Relaxed surfaces of SrPMgI (P3m1)

Miller indices refer to the conventional cell with roughly a = 4.3 Å, c = 7.5 Å. A slab's termination, or an adsorbate's site, needn't be the most stable one. Unless it was free, the lattice is the bulk crystal's, which may come from another functional.

A (01-12) slab (6 I, 6 Mg, 6 P and 6 Sr atoms), relaxed in r2SCAN with the first 8 atoms held:
24
Lattice="4.2997 0 0 0 10.7334 0 0 0 29.7805" pbc="T T F"
P 2.15 7.208 13.063
Sr 0 5.094 13.376
Mg 0 8.684 13.364
I 2.15 2.62 14.036
P 0 9.791 15.745
Mg 2.15 0.534 16.046
Sr 2.15 7.677 16.058
I 0 5.204 16.717
P 2.15 1.917 7.837
Sr 0 10.554 7.987
Mg 0 3.276 8.18
I 2.15 7.985 8.316
P 0 4.626 10.402
Mg 2.15 6.129 10.614
Sr 2.15 2.482 10.761
I 0 10.679 11.307
P 2.15 1.612 18.413
Mg 0 3.037 18.641
Sr 0 10.292 18.769
I 2.15 7.866 19.468
Mg 2.15 5.338 20.567
P 0 4.173 20.946
Sr 2.15 2.089 21.45
I 0 10.497 22.189

A (11-20) slab (7 I, 7 Mg, 7 P and 7 Sr atoms), relaxed in r2SCAN:
28
Lattice="7.4473 0 0 0 7.7294 0 0 0 28.2992" pbc="T T F"
I 1.374 5.459 7.274
Sr 3.834 0.152 7.627
P 6.196 1.724 7.851
Mg 0.802 2.913 8.438
I 4.922 5.435 9.613
Sr 0.049 7.535 9.686
P 2.503 1.652 9.869
Mg 5.022 2.467 9.937
I 1.235 5.266 11.897
P 6.244 1.505 12.029
Sr 3.761 7.523 11.956
Mg 1.246 2.353 12.069
P 2.522 1.477 14.15
Mg 5.015 2.339 14.15
I 4.938 5.261 14.15
Sr 0.019 7.46 14.15
Mg 1.246 2.353 16.23
P 6.244 1.505 16.27
Sr 3.761 7.523 16.343
I 1.235 5.266 16.402
P 2.503 1.652 18.43
Mg 5.022 2.467 18.362
Sr 0.049 7.535 18.613
I 4.922 5.435 18.687
Mg 0.802 2.913 19.861
P 6.196 1.724 20.448
Sr 3.834 0.152 20.672
I 1.374 5.459 21.025

A (01-13) slab (7 I, 7 Mg, 7 P and 7 Sr atoms), relaxed in r2SCAN with the first 12 atoms held:
28
Lattice="4.2997 0 0 -2.1499 13.5844 0 0 0 29.9718" pbc="T T F"
P 2.15 8.077 11.937
Mg 0 9.583 11.941
Sr 0 6.066 12.662
I 2.15 3.771 13.797
P 0 11.139 14.056
Mg 2.15 12.645 14.06
Sr 2.15 9.128 14.781
I 0 6.833 15.916
P 0 0.616 16.175
Mg 2.15 2.123 16.179
Sr 0 12.19 16.899
I 2.15 9.896 18.034
P 2.15 1.813 7.855
Mg 0 3.185 7.916
Sr 2.15 13.347 8.411
I 0 10.895 9.209
P 0 5.027 9.765
Mg 2.15 6.444 9.955
Sr 2.15 2.921 10.638
I 0 0.576 11.595
P 2.15 3.573 18.297
Mg 0 4.977 18.275
Sr 0 1.532 19.17
Mg 2.15 7.671 19.681
I 0 12.854 20.119
P 0 6.603 20.256
Sr 2.15 4.657 21.195
I 0 2.557 22.396

A (0001) slab (2 I, 2 Mg, 2 P and 2 Sr atoms), relaxed in r2SCAN with the first 3 atoms held:
8
Lattice="4.2997 0 0 -2.1499 3.7237 0 0 0 27.9624" pbc="T T F"
P 0 2.482 11.679
Mg 2.15 1.241 12.533
I 2.15 1.241 15.429
I 2.15 1.241 7.711
Sr 0 0 9.762
Sr 0 0 17.535
P 0 2.482 19.48
Mg 2.15 1.241 20.068

A (0001) slab (8 I, 8 Mg, 8 P and 8 Sr atoms), relaxed in r2SCAN with the first 12 atoms held:
32
Lattice="8.5994 0 0 -4.2997 7.4473 0 0 0 30.8588" pbc="T T F"
Mg 2.15 1.241 12.533
Mg 6.45 1.241 12.533
Mg 0 4.965 12.533
Mg 4.3 4.965 12.533
I 2.15 1.241 15.429
I 6.45 1.241 15.429
I 0 4.965 15.429
I 4.3 4.965 15.429
Sr 0 0 17.668
Sr 4.3 0 17.668
Sr -2.15 3.724 17.668
Sr 2.15 3.724 17.668
I 2.132 1.252 7.778
I 6.467 1.252 7.778
I 0 4.944 7.778
Sr 4.3 0 9.878
Sr 0 0.085 9.966
Sr -2.076 3.681 9.966
Sr 2.076 3.681 9.966
P 4.3 2.498 11.696
P -2.163 6.198 11.696
P 2.163 6.198 11.696
P 0 2.482 11.776
P 4.3 2.473 19.425
P -2.142 6.211 19.425
P 2.142 6.211 19.425
P 0 2.482 19.52
Mg 2.179 1.225 20.19
Mg 6.421 1.225 20.19
Mg 0 4.998 20.19
Mg 4.3 4.965 20.468
I 4.3 4.965 23.112
